Relaxed point defects in CsDyMgSe3 (Cmcm)

Each is one defect in a periodic cell, named by the atoms that it adds and removes. Nearby atoms may have rearranged, and its site needn't be the most stable one. Unless it was free, the lattice is the bulk crystal's, which may come from another functional.

Li in place of one Mg atom (Cs8Dy8LiMg7Se24, charge +1), relaxed in r2SCAN:
48
Lattice="6.3743 8.0405 0 4.2495 0 11.1617 10.6238 -8.0405 0" pbc="T T T"
Dy 10.634 -8.021 0.03
Dy 4.296 0.027 0.082
Se 10.754 1.991 0.369
Se 8.53 -6.168 0.58
Se 2.159 1.874 0.621
Se 6.403 1.952 0.663
Li 11.074 0.656 2.32
Cs 6.385 -3.879 2.541
Se 12.83 -0.947 2.688
Cs 8.524 4.26 2.663
Cs 10.624 -3.855 2.787
Cs 14.891 -3.869 2.844
Se 4.359 -0.808 2.838
Se 17.018 -0.847 2.787
Mg 2.154 0.617 2.805
Mg 14.868 0.592 2.752
Mg 6.416 0.786 2.889
Se 8.88 -0.296 3.038
Se 10.068 1.413 4.343
Se 12.716 -6.185 4.998
Se 14.722 1.793 4.964
Se 6.343 1.821 5.165
Dy 12.747 -0.235 5.43
Dy 4.191 0 5.624
Dy 16.985 -0.02 5.551
Dy 8.287 -0.211 5.858
Se 8.466 6.135 6.147
Se 14.831 -1.928 6.162
Se 6.243 -1.99 6.294
Se 10.562 -1.93 6.257
Se 12.695 0.892 8.229
Mg 19.119 -0.67 8.342
Mg 14.839 -0.602 8.319
Se 17.002 0.819 8.299
Mg 10.663 -0.668 8.433
Se 4.229 0.831 8.406
Se 8.503 0.812 8.442
Cs 14.896 3.836 8.361
Cs 6.355 3.858 8.393
Cs 12.745 -4.203 8.464
Mg 6.314 -0.659 8.481
Cs 10.597 3.886 8.666
Se 19.148 -1.862 10.556
Se 14.815 -1.768 10.566
Se 10.775 -1.732 10.717
Se 12.801 6.187 10.665
Dy 12.862 0.278 11.027
Dy 17.039 0.001 11.062
